Relaxed surfaces of La15Pt44B16 (I4mm)

Miller indices refer to the conventional cell with roughly a = 4.0 Å, c = 154.5 Å. A slab's termination, or an adsorbate's site, needn't be the most stable one. Unless it was free, the lattice is the bulk crystal's, which may come from another functional.

A (001) slab (16 B, 15 La and 44 Pt atoms), relaxed in r2SCAN with the first 65 atoms held:
75
Lattice="4.0324 0 0 0 4.0324 0 0 0 91.1675" pbc="T T F"
Pt 2.016 0 13.995
Pt 0 2.016 13.995
B 2.016 2.016 14.926
La 0 0 16.491
Pt 2.016 2.016 17.052
Pt 2.016 0 19.122
Pt 0 2.016 19.122
B 2.016 2.016 20.075
La 0 0 21.624
Pt 2.016 2.016 22.205
Pt 2.016 0 24.275
Pt 0 2.016 24.275
B 2.016 2.016 25.224
La 0 0 26.771
Pt 2.016 2.016 27.352
Pt 2.016 0 29.423
Pt 0 2.016 29.423
B 2.016 2.016 30.372
La 0 0 31.916
Pt 2.016 2.016 32.5
Pt 2.016 0 34.571
Pt 0 2.016 34.571
B 2.016 2.016 35.52
La 0 0 37.063
Pt 2.016 2.016 37.649
Pt 2.016 0 39.719
Pt 0 2.016 39.719
B 2.016 2.016 40.667
La 0 0 42.211
Pt 2.016 2.016 42.797
Pt 2.016 0 44.867
Pt 0 2.016 44.867
B 2.016 2.016 45.815
La 0 0 47.359
Pt 2.016 2.016 47.944
Pt 2.016 0 50.014
Pt 0 2.016 50.014
B 2.016 2.016 50.963
La 0 0 52.506
Pt 2.016 2.016 53.092
Pt 2.016 0 55.163
Pt 0 2.016 55.163
B 2.016 2.016 56.112
La 0 0 57.655
Pt 2.016 2.016 58.24
Pt 2.016 0 60.31
Pt 0 2.016 60.31
B 2.016 2.016 61.258
La 0 0 62.803
Pt 2.016 2.016 63.386
Pt 2.016 0 65.458
Pt 0 2.016 65.458
B 2.016 2.016 66.407
La 0 0 67.95
Pt 2.016 2.016 68.536
Pt 2.016 0 70.607
Pt 0 2.016 70.607
B 2.016 2.016 71.554
La 0 0 73.102
Pt 2.016 2.016 73.685
Pt 2.016 0 75.753
Pt 0 2.016 75.753
B 2.016 2.016 76.716
La 0 0 78.233
Pt 2.016 2.016 78.864
B 0 0 8.18
Pt 2.016 0 8.714
Pt 0 2.016 8.714
B 2.016 2.016 9.797
La 0 0 11.381
Pt 2.016 2.016 11.903
Pt 2.016 0 80.95
Pt 0 2.016 80.95
B 2.016 2.016 81.925
La 0 0 83.141
